Relaxed point defects in Bi3NiGe2Sb3O18 (P321)

Each is one defect in a periodic cell, named by the atoms that it adds and removes. Nearby atoms may have rearranged, and its site needn't be the most stable one. Unless it was free, the lattice is the bulk crystal's, which may come from another functional.

Ge in place of one O atom (Bi9Ge7Ni3O53Sb9, charge +3, atomic moments summing to 1 μB), loosely relaxed in r2SCAN:
81
Lattice="8.8612 0 -5.0072 -4.4306 7.674 -5.0072 4.4306 7.674 5.0072" pbc="T T T"
O 4.465 9.279 -8.433
Ni 4.634 7.724 -7.506
O 7.588 11.28 -6.416
O 4.45 6.269 -6.241
O 3.539 8.551 -6.181
Bi 6.189 4.825 -5.057
Bi 1.124 7.675 -5.036
Bi 6.064 10.5 -5.016
Ge 4.336 7.573 -4.836
O 5.937 7.125 -4.12
O 1.482 4.451 -3.655
O 8.65 6.701 -3.662
O 3.188 6.788 -3.65
O -3.005 7 -3.67
O 7.704 4.094 -3.598
O -0.224 6.702 -3.637
O 4.289 9.065 -3.602
O -1.342 9.345 -3.588
O 7.544 9.45 -3.584
O 3.175 11.797 -3.636
O 5.938 12.128 -3.616
O 4.417 4.117 -3.537
O 1.356 9.495 -3.546
O 8.795 11.884 -3.506
O 7.508 14.478 -3.536
O 5.999 1.808 -3.438
Ge 0.021 5.092 -2.58
Sb 7.34 7.727 -2.61
Ge 4.508 2.529 -2.497
Sb 2.996 5.045 -2.525
Ge 8.877 5.179 -2.538
Sb -1.568 7.675 -2.534
Sb 2.905 10.198 -2.507
Ge -0.053 10.262 -2.515
Ge 8.88 10.252 -2.499
Ge 4.426 12.755 -2.544
Sb 7.435 12.885 -2.475
Sb 7.51 2.543 -2.394
Ni 4.343 7.651 -2.281
O 1.452 5.816 -1.573
O 7.441 6.013 -1.619
O -0.178 3.579 -1.462
O 10.288 5.846 -1.463
O -1.28 6.008 -1.503
O 5.863 8.281 -1.458
O 8.665 8.668 -1.492
O 1.385 10.919 -1.469
O 4.337 11.159 -1.526
O 3.168 13.692 -1.476
O 4.193 0.968 -1.424
O 3.188 3.427 -1.432
O 8.759 3.663 -1.372
O 4.267 6.06 -1.397
O -0.337 8.724 -1.386
O 10.366 10.76 -1.44
O 7.671 11.255 -1.383
O 5.839 13.427 -1.449
O 5.941 3.095 -1.332
O 3.039 8.666 -1.327
Bi 1.45 2.563 -0.064
Bi 1.461 12.806 -0.077
Bi 5.921 5.113 -0.009
Bi 1.461 7.703 -0.008
Bi 10.414 7.666 -0.003
Bi 5.971 10.209 -0.049
O 3.184 11.858 1.346
O 4.262 4.129 1.398
O 1.448 4.535 1.387
O 8.71 6.63 1.358
O 3.145 6.88 1.378
O 5.829 6.981 1.367
O 4.398 9.24 1.385
O 7.69 9.314 1.376
O 1.417 9.586 1.366
Sb 2.97 5.227 2.427
Sb 7.352 7.648 2.399
Ni 4.464 7.699 2.449
Sb 3.006 10.18 2.396
O 4.328 6.161 3.509
O 5.866 8.36 3.494
O 3.203 8.559 3.515

Ge in place of one O atom (Bi9Ge7Ni3O53Sb9, charge +1, atomic moments summing to 1 μB), loosely relaxed in r2SCAN:
81
Lattice="8.8612 0 -5.0072 -4.4306 7.674 -5.0072 4.4306 7.674 5.0072" pbc="T T T"
Ni 4.538 7.667 -7.675
O 5.933 3.187 -6.459
O 7.546 6.031 -6.483
O 4.445 6.139 -6.516
O 3.285 8.467 -6.411
O 4.354 11.218 -6.422
Bi 6.096 4.872 -5.018
Bi 1.228 7.627 -5.038
Ge 4.612 7.736 -4.964
Bi 6.094 10.431 -4.977
O 3.243 6.818 -3.857
O -3 6.998 -3.783
O 1.46 4.583 -3.65
O 7.489 14.372 -3.684
O 8.818 1.589 -3.577
O 4.361 4.129 -3.613
O 7.649 4.129 -3.567
O -0.228 6.74 -3.601
O 8.66 6.673 -3.584
O -1.36 9.356 -3.588
O 1.381 9.485 -3.562
O 3.117 11.842 -3.592
O 8.706 11.783 -3.619
O 5.876 12.082 -3.575
O 5.928 1.87 -3.535
O 4.351 9.241 -3.538
O 7.559 9.333 -3.549
O 5.806 6.93 -3.361
Ge 0.019 5.158 -2.555
Sb 3.009 5.183 -2.596
Ge 4.46 2.568 -2.526
Ge 8.895 5.122 -2.495
Sb -1.632 7.68 -2.544
Ge -0.039 10.221 -2.522
Sb 2.927 10.189 -2.51
Ge 8.888 10.236 -2.527
Ge 4.403 12.765 -2.516
Sb 7.429 12.84 -2.516
Sb 7.467 2.493 -2.448
Sb 7.4 7.684 -2.421
Ni 4.468 7.713 -2.28
O 3.152 3.509 -1.515
O -0.145 3.612 -1.455
O 1.452 5.888 -1.547
O 8.791 8.685 -1.465
O 4.261 11.206 -1.454
O 5.855 13.418 -1.463
O 4.211 1.012 -1.445
O 5.912 3.158 -1.402
O 10.33 5.778 -1.44
O 7.626 5.998 -1.397
O 4.221 6.09 -1.371
O 3.104 8.577 -1.381
O -0.344 8.696 -1.4
O 1.397 10.825 -1.44
O -1.243 11.244 -1.437
O 7.657 11.195 -1.427
O 3.163 13.724 -1.438
O 6.003 8.371 -1.242
Bi 1.476 2.591 -0.077
Bi 1.465 12.771 -0.078
Bi 5.897 5.117 -0.028
Bi 10.411 7.65 -0.006
Bi 1.45 7.685 -0.004
Bi 5.967 10.245 -0.036
O 4.286 4.107 1.388
O 1.456 4.515 1.386
O 8.716 6.65 1.398
O 3.134 6.859 1.392
O 5.832 6.971 1.404
O 4.384 9.25 1.397
O 7.643 9.322 1.36
O 1.452 9.606 1.387
O 3.183 11.891 1.377
Sb 2.994 5.194 2.433
Sb 7.357 7.672 2.425
Sb 3.021 10.217 2.429
Ni 4.456 7.704 2.455
O 4.349 6.149 3.503
O 5.85 8.388 3.49
O 3.189 8.577 3.524

Ge in place of one O atom (Bi9Ge7Ni3O53Sb9, charge +5, atomic moments summing to 0.9 μB), loosely relaxed in r2SCAN:
81
Lattice="8.8612 0 -5.0072 -4.4306 7.674 -5.0072 4.4306 7.674 5.0072" pbc="T T T"
Ni 4.465 7.728 -7.596
O 7.631 11.289 -6.388
O 4.454 6.317 -6.241
O 3.452 8.552 -6.221
Bi 6.164 4.808 -5.051
Bi 1.138 7.714 -5.133
Bi 6.081 10.518 -5.026
Ge 4.259 7.57 -4.867
O 5.717 7.061 -3.813
O -0.145 6.627 -3.732
O 8.663 6.716 -3.687
O 4.291 9.093 -3.68
O 4.412 4.133 -3.551
O 7.693 4.119 -3.61
O 1.505 4.432 -3.636
O 3.132 6.839 -3.645
O -2.977 7.098 -3.567
O -1.305 9.354 -3.573
O 7.54 9.427 -3.561
O 3.155 11.803 -3.645
O 5.933 12.143 -3.634
O 1.369 9.472 -3.504
O 8.802 11.866 -3.487
O 7.555 14.427 -3.545
O 8.843 1.621 -3.441
O 5.972 1.817 -3.442
Ge 0.047 5.047 -2.571
Sb -1.374 7.636 -2.634
Sb 7.375 7.723 -2.572
Ge 4.409 12.768 -2.558
Ge 4.479 2.541 -2.508
Sb 3.007 5.08 -2.52
Ge 8.898 5.173 -2.546
Sb 2.926 10.194 -2.521
Ge 8.883 10.248 -2.482
Ge -0.024 10.269 -2.48
Sb 7.421 12.836 -2.467
Sb 7.466 2.585 -2.4
Ni 4.419 7.669 -2.392
O 1.452 5.823 -1.562
O 7.478 6.017 -1.61
O 4.349 11.159 -1.554
O 10.295 5.848 -1.468
O -1.257 6.024 -1.534
O 5.842 8.312 -1.477
O 5.839 13.443 -1.464
O 3.15 13.689 -1.485
O 4.138 0.993 -1.425
O 3.19 3.463 -1.426
O -0.161 3.56 -1.444
O 8.76 3.655 -1.385
O 4.296 6.117 -1.438
O 3.181 8.565 -1.41
O -0.358 8.711 -1.36
O 8.678 8.667 -1.443
O 10.368 10.759 -1.404
O 1.436 10.86 -1.399
O 7.674 11.24 -1.356
O 5.907 3.106 -1.328
Bi 1.472 2.565 -0.088
Bi 1.473 12.802 -0.079
Bi 5.915 5.113 0.005
Bi 1.485 7.684 0.026
Bi 10.383 7.683 -0.041
Bi 5.951 10.22 -0.009
O 4.304 4.128 1.43
O 1.464 4.524 1.389
O 8.7 6.642 1.355
O 3.139 6.861 1.373
O 5.81 6.992 1.351
O 4.371 9.231 1.383
O 7.662 9.328 1.371
O 1.411 9.557 1.413
O 3.191 11.84 1.36
Sb 2.984 5.217 2.437
Ni 4.452 7.696 2.449
Sb 7.331 7.65 2.385
Sb 3.004 10.172 2.419
O 4.339 6.16 3.513
O 5.847 8.36 3.487
O 3.195 8.547 3.529

Ge in place of one Bi atom (Bi8Ge7Ni3O54Sb9, charge -1), loosely relaxed in r2SCAN:
81
Lattice="8.8612 0 -5.0072 -4.4306 7.674 -5.0072 4.4306 7.674 5.0072" pbc="T T T"
Ni 4.432 7.659 -7.485
O 5.855 8.349 -6.457
O 5.87 3.19 -6.431
O 1.422 5.816 -6.399
O 4.361 6.087 -6.435
O 3.083 8.477 -6.383
O -0.158 8.675 -6.394
O 4.302 11.199 -6.41
Bi 5.937 5.113 -5.007
Ge 1.583 7.69 -4.99
Bi 5.942 10.224 -5.019
O 4.294 4.129 -3.595
O 7.608 4.135 -3.56
O 1.434 4.453 -3.601
O -0.13 6.705 -3.624
O 8.69 6.657 -3.602
O 3.089 6.861 -3.619
O -3.019 6.978 -3.598
O 5.835 6.98 -3.578
O 4.37 9.243 -3.577
O 7.583 9.31 -3.582
O -1.314 9.354 -3.597
O 1.44 9.507 -3.626
O 8.695 11.797 -3.557
O 3.159 11.869 -3.603
O 5.873 12.157 -3.554
O 8.737 1.539 -3.52
O 5.85 1.881 -3.545
O 7.575 14.468 -3.547
Ge 0.001 5.135 -2.553
Sb 2.955 5.165 -2.561
Sb -1.493 7.673 -2.559
Ge 0.017 10.215 -2.555
Sb 2.973 10.194 -2.557
Ge 4.416 2.563 -2.471
Ge 8.869 5.089 -2.504
Ni 4.43 7.676 -2.533
Sb 7.365 7.657 -2.51
Ge 8.853 10.229 -2.499
Ge 4.434 12.795 -2.474
Sb 7.386 12.826 -2.453
Sb 7.383 2.492 -2.44
O 1.426 5.792 -1.454
O -1.286 6.022 -1.47
O 4.305 6.126 -1.486
O 3.15 8.544 -1.462
O 1.448 10.855 -1.478
O 1.393 0.692 -1.425
O 5.86 3.245 -1.418
O 3.132 3.518 -1.436
O -0.15 3.566 -1.448
O 10.296 5.769 -1.428
O 7.587 6.003 -1.435
O 5.855 8.327 -1.43
O 11.996 8.547 -1.439
O -0.17 8.665 -1.45
O 8.703 8.651 -1.428
O 7.579 11.144 -1.401
O -1.241 11.165 -1.444
O 4.284 11.204 -1.442
O 3.11 13.674 -1.428
O -0.107 13.802 -1.439
Bi 1.447 2.567 -0.011
Bi 5.906 5.155 0.006
Bi 1.485 7.677 -0.044
Bi 10.352 7.669 0.039
Bi 5.898 10.196 -0.011
Bi 1.46 12.788 0.007
O 4.3 4.132 1.401
O 1.454 4.474 1.421
O 8.687 6.685 1.438
O 3.15 6.806 1.431
O 4.319 9.223 1.445
O 7.57 9.329 1.444
O 1.423 9.572 1.421
O 3.151 11.854 1.397
O 5.842 7.011 1.467
Sb 2.982 5.147 2.497
Ni 4.433 7.681 2.511
Sb 7.373 7.685 2.548
Sb 2.966 10.207 2.497
